Relaxed structures from a DFT study of the Σ83 (119)[1-10] symmetric tilt grain boundary in fcc Au

They can include metastable forms and reference structures, such as a clean host or a free molecule. Learned potentials proposed many of the starting structures, and made any amorphous part.

One form of the boundary (Au60), relaxed in r2SCAN:
60
Lattice="2.9164 0 0 1.4582 13.2851 0 0 0 27.6375" pbc="T T T"
Au 1.458 11.714 0.126
Au 2.916 1.334 0.556
Au 2.916 4.136 1.048
Au 2.916 7.145 1.793
Au 2.916 10.046 2.089
Au 2.916 12.935 2.319
Au 1.458 2.328 2.968
Au 1.458 5.105 3.271
Au 1.458 8.468 4.017
Au 1.458 11.512 4.21
Au 1.458 0.482 5.217
Au 2.917 3.178 5.294
Au 2.916 6.326 5.286
Au 2.916 10.128 6.095
Au 1.458 7.876 7.115
Au 1.458 4.849 7.264
Au 1.458 1.998 7.537
Au 2.916 12.4 7.792
Au 2.916 9.584 8.836
Au 2.917 6.565 9.211
Au 2.917 3.723 9.486
Au 2.917 0.877 9.739
Au 1.458 11.422 10.328
Au 1.458 8.339 11.014
Au 1.458 5.472 11.442
Au 1.458 2.649 11.708
Au 2.917 13.126 12.101
Au 2.917 10.22 12.589
Au 2.917 7.241 13.289
Au 2.917 4.411 13.698
Au 2.917 1.571 13.945
Au 1.458 11.951 14.375
Au 1.458 9.149 14.867
Au 1.458 6.14 15.612
Au 1.458 3.239 15.908
Au 1.458 0.35 16.137
Au 2.916 10.957 16.787
Au 2.917 8.18 17.09
Au 2.917 4.817 17.836
Au 2.917 1.773 18.029
Au 2.917 12.803 19.036
Au 1.458 6.959 19.104
Au 1.458 10.107 19.113
Au 1.458 3.157 19.914
Au 2.916 5.409 20.934
Au 2.916 8.436 21.083
Au 2.916 11.287 21.355
Au 1.459 0.885 21.611
Au 1.458 3.701 22.655
Au 1.458 6.72 23.03
Au 1.458 9.562 23.304
Au 1.458 12.408 23.558
Au 2.916 1.863 24.146
Au 2.916 4.946 24.833
Au 2.916 7.813 25.261
Au 2.916 10.636 25.527
Au 1.458 0.159 25.92
Au 1.458 3.065 26.408
Au 1.458 6.044 27.108
Au 1.458 8.874 27.517

One form of the boundary (Au62), relaxed in r2SCAN:
62
Lattice="2.9164 0 0 1.4582 13.2851 0 0 0 28.4917" pbc="T T T"
Au 1.458 10.436 0.544
Au 0 0 0.783
Au 2.916 2.849 1.023
Au 2.916 5.711 1.579
Au 2.916 8.651 2.294
Au 2.916 11.548 2.837
Au 1.458 1.184 2.922
Au 1.458 3.915 3.34
Au 1.458 6.728 3.881
Au 1.458 9.696 4.587
Au 1.458 13.084 4.893
Au 2.916 4.796 5.622
Au 1.458 2.141 5.681
Au 2.916 7.685 6.145
Au 2.916 11.336 6.484
Au 2.916 0.29 7.906
Au 2.916 3.143 7.906
Au 1.458 5.855 7.906
Au 1.458 9.349 7.906
Au 2.916 11.336 9.328
Au 2.916 7.685 9.668
Au 1.458 2.141 10.132
Au 2.916 4.796 10.19
Au 1.458 13.084 10.92
Au 1.458 9.696 11.226
Au 1.458 6.728 11.931
Au 1.458 3.915 12.472
Au 1.458 1.184 12.891
Au 2.916 11.548 12.976
Au 2.916 8.651 13.519
Au 2.916 5.711 14.233
Au 2.916 2.849 14.789
Au 0 0 15.029
Au 1.458 10.436 15.269
Au 1.458 7.574 15.825
Au 1.458 4.635 16.54
Au 1.458 1.737 17.083
Au 2.916 12.102 17.168
Au 2.916 9.37 17.586
Au 2.916 6.557 18.127
Au 2.916 3.589 18.832
Au 2.916 0.201 19.138
Au 1.458 8.489 19.868
Au 2.916 11.144 19.926
Au 1.458 5.6 20.391
Au 1.458 1.949 20.73
Au 2.916 3.936 22.152
Au 2.916 7.431 22.152
Au 1.458 10.142 22.152
Au 1.458 12.995 22.152
Au 1.458 1.949 23.574
Au 1.458 5.6 23.914
Au 1.458 8.489 24.436
Au 2.916 11.144 24.378
Au 2.916 0.201 25.166
Au 2.916 3.589 25.472
Au 2.916 6.557 26.177
Au 2.916 9.37 26.718
Au 2.916 12.102 27.137
Au 1.458 1.737 27.221
Au 1.458 4.635 27.764
Au 1.458 7.574 28.479

One form of the boundary (Au62), relaxed in r2SCAN:
62
Lattice="2.9164 0 0 1.4582 13.2851 0 0 0 28.5379" pbc="T T T"
Au 2.188 0.084 0.145
Au 2.188 3.012 0.839
Au 2.188 6.453 1.185
Au 3.648 8.838 1.874
Au 2.188 11.44 1.879
Au 0.729 1.025 2.429
Au 0.729 4.665 2.728
Au 2.188 2.713 4.174
Au 3.665 7.114 4.174
Au 2.191 9.741 4.174
Au 3.646 12.458 4.174
Au 0.729 4.665 5.62
Au 0.729 1.025 5.918
Au 3.648 8.838 6.474
Au 2.188 11.44 6.468
Au 2.188 6.453 7.162
Au 2.188 3.012 7.508
Au 2.188 0.084 8.203
Au 3.645 10.558 8.771
Au 0.729 4.896 9.221
Au 3.646 7.808 9.17
Au 0.729 2.001 9.808
Au 2.187 12.355 10.51
Au 2.187 9.479 11.082
Au 2.187 6.643 11.308
Au 2.187 3.807 11.534
Au 2.187 0.93 12.106
Au 3.645 11.284 12.808
Au 0.729 5.477 13.446
Au 3.646 8.389 13.395
Au 0.729 2.727 13.845
Au 2.187 13.201 14.414
Au 2.187 10.273 15.108
Au 2.187 6.832 15.454
Au 2.187 1.845 16.148
Au 0.727 4.447 16.143
Au 3.645 12.26 16.698
Au 3.645 8.62 16.996
Au 0.729 0.827 18.443
Au 2.184 3.544 18.443
Au 0.71 6.171 18.443
Au 2.187 10.572 18.443
Au 3.645 8.62 19.889
Au 3.645 12.26 20.187
Au 2.187 1.845 20.737
Au 0.727 4.447 20.742
Au 2.187 6.832 21.431
Au 2.187 10.273 21.777
Au 2.187 13.201 22.472
Au 0.729 2.727 23.04
Au 0.729 5.477 23.439
Au 3.646 8.389 23.49
Au 3.645 11.284 24.077
Au 2.187 0.93 24.779
Au 2.187 3.807 25.351
Au 2.187 6.643 25.577
Au 2.187 9.479 25.803
Au 2.187 12.355 26.375
Au 0.729 2.001 27.077
Au 0.729 4.896 27.664
Au 3.646 7.808 27.715
Au 3.645 10.558 28.114

One form of the boundary (Au60), relaxed in r2SCAN:
60
Lattice="2.9164 0 0 1.4582 13.2851 0 0 0 27.5545" pbc="T T T"
Au 2.577 2.916 0.385
Au 2.718 5.946 1.299
Au 2.687 8.773 1.672
Au 2.485 11.627 1.872
Au 0.894 1.169 2.193
Au 1.325 3.886 2.679
Au 1.365 7.133 3.661
Au 1.161 10.051 3.829
Au 3.683 12.974 4.119
Au 2.882 4.902 4.821
Au 0.616 2.049 4.958
Au 2.804 8.692 5.897
Au 2.152 11.544 6.035
Au 1.495 6.331 6.736
Au 1.891 3.409 7.027
Au 2.094 0.49 7.194
Au 3.512 10.528 8.176
Au 3.081 7.812 8.663
Au 3.214 4.984 8.983
Au 0.5 2.131 9.183
Au 1.989 12.588 9.556
Au 1.848 9.558 10.47
Au 1.698 6.667 10.92
Au 1.807 3.852 11.202
Au 1.955 1.041 11.436
Au 3.342 11.507 11.914
Au 3.22 8.42 12.718
Au 3.149 5.601 13.196
Au 0.38 2.791 13.431
Au 1.947 13.26 13.713
Au 1.797 10.369 14.163
Au 1.656 7.34 15.076
Au 1.687 4.512 15.449
Au 1.89 1.658 15.649
Au 3.481 12.116 15.97
Au 3.05 9.399 16.456
Au 3.01 6.152 17.438
Au 3.213 3.234 17.606
Au 0.692 0.311 17.897
Au 1.493 8.383 18.598
Au 3.758 11.236 18.735
Au 1.571 4.593 19.674
Au 2.222 1.741 19.812
Au 2.879 6.954 20.513
Au 2.484 9.876 20.804
Au 2.28 12.795 20.971
Au 0.862 2.757 21.954
Au 1.294 5.474 22.44
Au 1.161 8.301 22.761
Au 3.875 11.154 22.96
Au 2.385 0.697 23.334
Au 2.526 3.727 24.247
Au 2.676 6.618 24.697
Au 2.568 9.433 24.979
Au 2.42 12.244 25.213
Au 1.032 1.778 25.691
Au 1.155 4.865 26.495
Au 1.226 7.684 26.974
Au 3.994 10.494 27.208
Au 2.427 0.025 27.49

The cleaved cell (Au62), relaxed in r2SCAN:
62
Lattice="2.9164 0 0 1.4582 13.2851 0 0 0 41.5379" pbc="T T F"
Au 0.755 0.21 7.064
Au 2.213 2.493 7.527
Au 3.671 11.236 7.492
Au 2.213 8.924 7.555
Au 0.755 6.798 8.512
Au 0.755 4.181 9.186
Au 0.755 1.291 9.744
Au 2.213 11.734 10.045
Au 3.671 9.166 10.082
Au 2.213 6.066 10.874
Au 2.213 3.127 11.49
Au 2.213 0.192 11.917
Au 3.671 10.673 12.381
Au 3.671 7.855 12.606
Au 0.755 4.988 13.145
Au 0.755 2.006 13.687
Au 2.213 12.419 14.207
Au 2.213 9.555 14.615
Au 2.213 6.761 14.927
Au 2.213 3.823 15.382
Au 2.213 0.946 15.947
Au 3.671 11.315 16.481
Au 3.671 8.442 16.907
Au 0.755 5.536 17.133
Au 0.755 2.809 17.715
Au 2.213 13.21 18.183
Au 2.213 10.227 18.735
Au 2.213 6.98 19.034
Au 2.213 1.842 19.935
Au 0.755 4.66 19.989
Au 3.671 12.179 20.394
Au 3.671 8.666 20.687
Au 2.213 6.375 22.08
Au 0.755 0.731 22.155
Au 2.213 3.529 22.164
Au 2.213 10.563 22.202
Au 3.671 8.499 23.532
Au 3.671 12.208 23.952
Au 2.213 1.84 24.394
Au 0.755 4.588 24.376
Au 2.213 6.904 25.275
Au 2.213 10.12 25.469
Au 2.213 13.192 26.161
Au 0.755 2.78 26.635
Au 0.755 5.512 27.227
Au 3.671 8.371 27.39
Au 3.671 11.227 27.732
Au 2.213 0.92 28.395
Au 2.213 3.77 28.968
Au 2.213 6.685 29.456
Au 2.213 9.484 29.643
Au 2.213 12.353 30.014
Au 0.755 1.947 30.664
Au 0.755 4.941 31.218
Au 3.671 7.784 31.718
Au 3.671 10.623 31.807
Au 2.213 0.243 32.422
Au 2.213 2.968 32.897
Au 2.213 11.818 34.028
Au 0.755 4.973 34.079
Au 2.213 7.255 34.243
Au 3.671 9.536 34.474

The cleaved cell (Au62), relaxed in r2SCAN:
62
Lattice="2.9164 0 0 1.4582 13.2851 0 0 0 41.5379" pbc="T T F"
Au 3.695 8.965 6.972
Au 2.237 6.711 7.431
Au 2.237 11.214 7.575
Au 0.778 4.442 7.811
Au 2.237 2.336 8.851
Au 3.695 12.875 9.236
Au 3.695 9.879 9.719
Au 0.778 7.009 9.982
Au 0.778 4.184 10.624
Au 0.778 1.224 11.082
Au 2.237 11.622 11.539
Au 2.237 8.747 11.89
Au 2.237 5.933 12.327
Au 2.237 3.006 12.844
Au 2.237 0.078 13.324
Au 3.695 10.482 13.798
Au 3.695 7.672 14.176
Au 0.778 4.808 14.599
Au 0.778 1.871 15.064
Au 2.237 12.232 15.603
Au 2.237 9.389 16.11
Au 2.237 6.576 16.433
Au 2.237 3.645 16.827
Au 2.237 0.775 17.31
Au 3.695 11.156 17.92
Au 3.695 8.271 18.419
Au 0.778 5.359 18.61
Au 0.778 2.624 19.135
Au 2.237 13.082 19.568
Au 2.237 10.065 20.203
Au 2.237 6.775 20.532
Au 2.237 1.727 21.393
Au 0.778 4.445 21.429
Au 3.695 12.08 21.764
Au 3.695 8.472 22.17
Au 0.778 0.557 23.595
Au 2.237 6.268 23.601
Au 2.237 10.474 23.561
Au 2.237 3.401 23.656
Au 3.695 8.522 25.018
Au 3.695 12.008 25.415
Au 2.237 1.638 25.807
Au 0.778 4.634 25.765
Au 2.237 6.947 26.78
Au 2.237 10.045 27.064
Au 2.237 13.027 27.626
Au 0.778 2.66 27.973
Au 0.778 5.411 28.595
Au 3.695 8.332 28.953
Au 3.695 11.164 29.354
Au 2.237 0.797 29.825
Au 2.237 3.645 30.267
Au 2.237 6.648 30.834
Au 2.237 9.444 31.265
Au 2.237 12.32 31.613
Au 0.778 1.891 32.075
Au 0.778 4.783 32.445
Au 3.695 7.92 33.256
Au 3.695 10.705 33.485
Au 2.237 0.195 33.897
Au 2.237 3.01 34.29
Au 2.237 5.876 34.565

The cleaved cell (Au62), relaxed in r2SCAN under constraints:
62
Lattice="2.9164 0 0 1.4582 13.2851 0 0 0 41.5379" pbc="T T F"
Au 0.731 0.366 7.025
Au 3.647 11.414 7.555
Au 2.189 2.593 7.709
Au 2.189 9.109 7.736
Au 3.648 6.854 8.376
Au 0.731 4.318 9.309
Au 0.73 1.157 9.792
Au 2.188 11.53 10.144
Au 3.648 8.955 10.291
Au 2.189 6.261 10.887
Au 2.188 3.061 11.452
Au 2.188 0.062 11.952
Au 3.645 10.565 12.535
Au 3.646 7.783 12.871
Au 0.73 4.942 13.074
Au 0.729 1.952 13.633
Au 2.187 12.336 14.28
Au 2.187 9.458 14.841
Au 2.187 6.643 15.093
Au 2.187 3.807 15.319
Au 2.187 0.93 15.891
Au 3.645 11.284 16.592
Au 0.729 5.477 17.231
Au 3.646 8.389 17.179
Au 0.729 2.727 17.63
Au 2.187 13.201 18.198
Au 2.187 10.273 18.892
Au 2.187 6.832 19.239
Au 2.187 1.845 19.933
Au 0.727 4.447 19.927
Au 3.645 12.26 20.482
Au 3.645 8.62 20.781
Au 0.729 0.827 22.227
Au 2.184 3.544 22.227
Au 0.71 6.171 22.227
Au 2.187 10.572 22.227
Au 3.645 8.62 23.673
Au 3.645 12.26 23.972
Au 2.187 1.845 24.521
Au 0.727 4.447 24.527
Au 2.187 6.832 25.215
Au 2.187 10.273 25.562
Au 2.187 13.201 26.256
Au 0.729 2.727 26.824
Au 0.729 5.477 27.223
Au 3.646 8.389 27.275
Au 3.645 11.284 27.862
Au 2.187 0.93 28.563
Au 2.187 3.807 29.135
Au 2.187 6.643 29.362
Au 2.187 9.44 29.61
Au 2.187 12.346 30.143
Au 0.729 1.97 30.813
Au 0.73 4.974 31.34
Au 3.645 7.766 31.64
Au 3.645 10.563 31.837
Au 2.187 0.217 32.521
Au 2.187 2.934 33.052
Au 2.187 11.765 34.083
Au 0.729 4.937 34.212
Au 2.187 7.225 34.178
Au 3.645 9.49 34.513

The cleaved cell (Au62), relaxed in r2SCAN under constraints:
62
Lattice="2.9164 0 0 1.4582 13.2851 0 0 0 41.5379" pbc="T T F"
Au 3.648 8.999 6.927
Au 2.19 6.733 7.325
Au 2.19 11.264 7.474
Au 0.732 4.456 7.646
Au 2.19 2.383 8.744
Au 3.648 12.925 9.138
Au 3.648 9.975 9.651
Au 3.648 7.124 9.863
Au 0.731 4.28 10.471
Au 0.732 1.282 10.973
Au 2.19 11.695 11.479
Au 2.189 8.849 11.834
Au 2.189 6.051 12.169
Au 2.189 3.095 12.678
Au 2.189 0.147 13.238
Au 3.647 10.563 13.767
Au 3.646 7.771 14.121
Au 0.73 4.934 14.394
Au 0.73 1.975 14.9
Au 2.188 12.318 15.545
Au 2.187 9.456 16.111
Au 2.187 6.643 16.364
Au 2.187 3.807 16.591
Au 2.187 0.93 17.163
Au 3.645 11.284 17.864
Au 0.729 5.477 18.503
Au 3.646 8.389 18.451
Au 0.729 2.727 18.902
Au 2.187 13.201 19.47
Au 2.187 10.273 20.164
Au 2.187 6.832 20.511
Au 2.187 1.845 21.205
Au 0.727 4.447 21.199
Au 3.645 12.26 21.754
Au 3.645 8.62 22.053
Au 0.729 0.827 23.499
Au 2.184 3.544 23.499
Au 0.71 6.171 23.499
Au 2.187 10.572 23.499
Au 3.645 8.62 24.945
Au 3.645 12.26 25.244
Au 2.187 1.845 25.793
Au 0.727 4.447 25.799
Au 2.187 6.832 26.487
Au 2.187 10.273 26.834
Au 2.187 13.201 27.528
Au 0.729 2.727 28.096
Au 0.729 5.477 28.495
Au 3.646 8.389 28.547
Au 3.645 11.284 29.134
Au 2.187 0.93 29.835
Au 2.187 3.807 30.407
Au 2.187 6.643 30.633
Au 2.188 9.441 30.92
Au 2.188 12.347 31.442
Au 0.729 1.967 32.102
Au 0.73 4.939 32.544
Au 3.646 7.923 32.969
Au 3.647 10.677 33.223
Au 2.187 0.161 33.767
Au 2.188 3.076 34.28
Au 2.188 6.075 34.611
